Relaxed structures from a DFT study of the Σ3 (111)[1-10] symmetric tilt grain boundary in bcc Nb

They can include metastable forms and reference structures, such as a clean host or a free molecule. Learned potentials proposed many of the starting structures, and made any amorphous part.

One form of the boundary (Nb28), relaxed in r2SCAN:
{"group": "P2_1", "cell": {"a": 4.672, "b": 26.922, "c": 4.672, "beta": 120.0}, "sites": [["Nb", "2a", 0.1584, 0.4829, 0.8831], ["Nb", "2a", 0.1588, 0.5889, 0.8845], ["Nb", "2a", 0.1596, 0.3754, 0.881], ["Nb", "2a", 0.1599, 0.6979, 0.8812], ["Nb", "2a", 0.1691, 0.2677, 0.8339], ["Nb", "2a", 0.1746, 0.0525, 0.7834], ["Nb", "2a", 0.1751, 0.1601, 0.7859], ["Nb", "2a", 0.1755, 0.9466, 0.7825], ["Nb", "2a", 0.1755, 0.8376, 0.786], ["Nb", "2a", 0.49, 0.7222, 0.5421], ["Nb", "2a", 0.4914, 0.4128, 0.5519], ["Nb", "2a", 0.4917, 0.5177, 0.5512], ["Nb", "2a", 0.4917, 0.6226, 0.5521], ["Nb", "2a", 0.4959, 0.3131, 0.5438]]}

One form of the boundary (Nb28), relaxed in r2SCAN:
{"group": "P2_1", "cell": {"a": 4.672, "b": 26.921, "c": 4.672, "beta": 120.0}, "sites": [["Nb", "2a", 0.041, 0.2769, 0.4881], ["Nb", "2a", 0.0425, 0.6859, 0.494], ["Nb", "2a", 0.0497, 0.4813, 0.489], ["Nb", "2a", 0.0505, 0.5862, 0.4888], ["Nb", "2a", 0.0506, 0.3764, 0.489], ["Nb", "2a", 0.2839, 0.0524, 0.178], ["Nb", "2a", 0.2849, 0.9465, 0.1773], ["Nb", "2a", 0.2872, 0.1614, 0.1776], ["Nb", "2a", 0.2872, 0.8389, 0.1776], ["Nb", "2a", 0.3341, 0.7313, 0.1692], ["Nb", "2a", 0.3798, 0.6237, 0.1574], ["Nb", "2a", 0.3798, 0.3011, 0.1576], ["Nb", "2a", 0.3817, 0.5161, 0.1558], ["Nb", "2a", 0.383, 0.4101, 0.1561]]}

One form of the boundary (Nb56), relaxed in r2SCAN:
{"group": "Pnnm", "cell": {"a": 8.092, "b": 26.932, "c": 4.672}, "sites": [["Nb", "4g", 0.0005, 0.4493, 0.5], ["Nb", "4g", 0.0012, 0.9458, 0.5], ["Nb", "4g", 0.0056, 0.6478, 0.5], ["Nb", "4g", 0.0091, 0.1611, 0.5], ["Nb", "4g", 0.0308, 0.2598, 0.5], ["Nb", "4g", 0.1508, 0.8023, 0], ["Nb", "4g", 0.1532, 0.6942, 0], ["Nb", "4g", 0.1616, 0.1246, 0], ["Nb", "4g", 0.1619, 0.0179, 0], ["Nb", "4g", 0.1633, 0.9092, 0], ["Nb", "4g", 0.1686, 0.5867, 0], ["Nb", "4g", 0.1707, 0.4809, 0], ["Nb", "4g", 0.175, 0.3697, 0], ["Nb", "4g", 0.1901, 0.2351, 0]]}

One form of the boundary (Nb80), relaxed in r2SCAN:
80
Lattice="4.6718 0 0 -2.3359 12.1376 0 0 0 25.637" pbc="T T T"
Nb 2.336 6.3 0.408
Nb 0 10.423 0.448
Nb 0 2.299 0.532
Nb 0 4.945 1.442
Nb 2.336 9.118 1.516
Nb 2.336 0.996 1.576
Nb 0 7.605 1.961
Nb 2.336 3.719 2.544
Nb 2.336 11.834 2.617
Nb 0 10.515 3.077
Nb 0 2.389 3.28
Nb 2.336 6.473 3.301
Nb 0 5.219 4.416
Nb 0 8.016 4.432
Nb 2.336 1.322 4.528
Nb 2.336 9.574 4.727
Nb 0 10.993 5.674
Nb 0 2.887 5.766
Nb 2.336 7.027 5.968
Nb 0 0.319 6.415
Nb 2.336 4.355 6.387
Nb 0 8.542 6.951
Nb 0 5.687 7.446
Nb 2.336 1.675 7.466
Nb 2.336 9.875 7.682
Nb 0 3.05 8.491
Nb 2.336 7.092 8.63
Nb 0 11.229 8.566
Nb 2.336 4.396 9.4
Nb 0 0.402 9.463
Nb 0 8.516 9.595
Nb 2.336 1.713 10.414
Nb 0 5.749 10.375
Nb 2.336 9.872 10.522
Nb 0 3.056 11.358
Nb 2.336 7.14 11.381
Nb 0 11.201 11.466
Nb 2.336 4.433 12.196
Nb 0 0.386 12.405
Nb 0 8.522 12.386
Nb 0 5.838 13.226
Nb 2.336 1.714 13.266
Nb 2.336 9.839 13.35
Nb 0 3.02 14.334
Nb 2.336 7.193 14.26
Nb 0 11.142 14.395
Nb 2.336 4.532 14.78
Nb 0 0.304 15.435
Nb 0 8.419 15.362
Nb 2.336 1.623 15.895
Nb 0 5.664 16.12
Nb 2.336 9.749 16.099
Nb 2.336 6.919 17.235
Nb 2.336 4.122 17.251
Nb 0 10.815 17.347
Nb 0 2.563 17.546
Nb 2.336 1.144 18.492
Nb 2.336 9.25 18.585
Nb 0 5.11 18.787
Nb 0 7.783 19.205
Nb 2.336 11.818 19.233
Nb 2.336 3.596 19.77
Nb 2.336 6.45 20.264
Nb 0 10.463 20.284
Nb 0 2.262 20.501
Nb 2.336 9.087 21.31
Nb 2.336 0.909 21.385
Nb 0 5.045 21.448
Nb 0 7.742 22.218
Nb 2.336 11.735 22.281
Nb 2.336 3.621 22.414
Nb 2.336 6.388 23.194
Nb 0 10.425 23.233
Nb 0 2.265 23.34
Nb 0 4.997 24.2
Nb 2.336 9.081 24.176
Nb 2.336 0.936 24.284
Nb 0 7.705 25.015
Nb 2.336 3.616 25.205
Nb 2.336 11.752 25.223

The boundary's supercell (Nb112), relaxed in r2SCAN:
112
Lattice="9.3435 0 0 4.6718 8.0917 0 0 0 26.9223" pbc="T T T"
Nb 2.435 2.926 0.47
Nb 7.107 2.926 0.466
Nb 4.77 6.97 0.467
Nb 9.442 6.972 0.468
Nb 4.773 1.584 1.43
Nb 9.446 1.583 1.429
Nb 7.108 5.63 1.43
Nb 11.78 5.63 1.431
Nb 7.111 0.234 2.347
Nb 4.773 4.28 2.349
Nb 2.439 0.235 2.353
Nb 9.446 4.282 2.35
Nb 7.106 2.911 3.346
Nb 2.433 2.912 3.356
Nb 4.77 6.957 3.35
Nb 9.44 6.958 3.353
Nb 4.767 1.567 4.364
Nb 9.44 1.568 4.361
Nb 7.102 5.616 4.36
Nb 11.773 5.615 4.371
Nb 2.431 0.187 5.038
Nb 7.106 0.189 5.029
Nb 4.771 4.232 5.029
Nb 9.437 4.234 5.032
Nb 2.344 2.691 6.258
Nb 7.018 2.69 6.251
Nb 4.68 6.735 6.255
Nb 9.351 6.737 6.257
Nb 4.595 3.845 7.475
Nb 9.266 3.845 7.477
Nb 6.931 7.887 7.483
Nb 11.602 7.887 7.477
Nb 4.576 1.136 8.141
Nb 9.245 1.134 8.14
Nb 6.907 5.177 8.145
Nb 11.58 5.179 8.141
Nb 2.243 2.48 9.155
Nb 6.914 2.48 9.157
Nb 4.577 6.526 9.158
Nb 9.25 6.526 9.158
Nb 4.568 3.813 10.159
Nb 9.238 3.814 10.159
Nb 6.903 7.86 10.16
Nb 11.575 7.859 10.159
Nb 4.568 1.118 11.077
Nb 9.238 1.118 11.077
Nb 6.902 5.163 11.08
Nb 11.574 5.164 11.076
Nb 2.235 2.473 12.037
Nb 6.906 2.471 12.043
Nb 4.569 6.517 12.04
Nb 9.242 6.517 12.04
Nb 4.571 3.816 12.986
Nb 9.244 3.817 12.985
Nb 6.906 7.865 12.982
Nb 11.578 7.862 12.987
Nb 4.573 1.12 13.929
Nb 9.245 1.121 13.928
Nb 6.908 5.166 13.927
Nb 11.58 5.166 13.931
Nb 2.236 2.462 14.892
Nb 6.907 2.462 14.891
Nb 4.57 6.509 14.89
Nb 9.242 6.508 14.892
Nb 4.569 3.81 15.811
Nb 9.242 3.811 15.811
Nb 6.905 7.858 15.808
Nb 11.576 7.856 15.814
Nb 4.575 1.133 16.814
Nb 9.246 1.135 16.811
Nb 6.909 5.181 16.807
Nb 11.582 5.18 16.818
Nb 2.242 2.476 17.833
Nb 6.913 2.476 17.821
Nb 4.575 6.524 17.822
Nb 9.248 6.525 17.825
Nb 4.578 3.858 18.493
Nb 9.244 3.86 18.49
Nb 6.91 7.902 18.49
Nb 11.584 7.905 18.499
Nb 4.664 1.355 19.718
Nb 9.335 1.357 19.716
Nb 6.997 5.402 19.712
Nb 11.671 5.401 19.719
Nb 2.413 0.205 20.938
Nb 7.084 0.205 20.944
Nb 4.75 4.247 20.938
Nb 9.42 4.247 20.936
Nb 2.435 2.912 21.602
Nb 7.108 2.915 21.606
Nb 4.771 6.958 21.601
Nb 9.439 6.956 21.602
Nb 4.766 1.565 22.62
Nb 9.438 1.566 22.619
Nb 7.102 5.612 22.619
Nb 11.773 5.612 22.616
Nb 2.441 0.233 23.62
Nb 7.112 0.232 23.621
Nb 4.777 4.278 23.62
Nb 9.448 4.279 23.62
Nb 2.441 2.928 24.537
Nb 7.113 2.928 24.541
Nb 4.777 6.973 24.538
Nb 9.447 6.973 24.538
Nb 4.773 1.575 25.501
Nb 9.446 1.575 25.502
Nb 7.109 5.621 25.504
Nb 11.78 5.619 25.498
Nb 2.437 0.23 26.449
Nb 7.109 0.227 26.444
Nb 4.771 4.275 26.446
Nb 9.445 4.276 26.447

The cleaved cell (Nb28, net moment 0.9 μB), relaxed in r2SCAN:
28
Lattice="4.6718 0 0 2.3359 4.0459 0 0 0 39.9223" pbc="T T F"
Nb 4.677 3.768 7.393
Nb 4.677 1.066 8.082
Nb 2.341 2.414 8.886
Nb 4.678 3.761 9.958
Nb 4.678 1.063 10.847
Nb 2.343 2.411 11.812
Nb 4.679 3.757 12.759
Nb 4.679 1.067 13.68
Nb 2.344 2.409 14.666
Nb 4.68 3.748 15.586
Nb 4.68 1.073 16.603
Nb 2.343 2.419 17.596
Nb 4.68 3.811 18.276
Nb 4.667 1.353 19.499
Nb 2.32 0.246 20.734
Nb 2.317 2.951 21.37
Nb 4.654 1.61 22.403
Nb 2.318 0.279 23.397
Nb 2.318 2.97 24.298
Nb 4.655 1.616 25.287
Nb 2.32 0.275 26.245
Nb 2.321 2.976 27.163
Nb 4.658 1.628 28.118
Nb 2.323 0.279 29.082
Nb 2.323 2.975 29.964
Nb 4.66 1.626 31.035
Nb 2.324 0.277 31.842
Nb 2.324 2.976 32.529
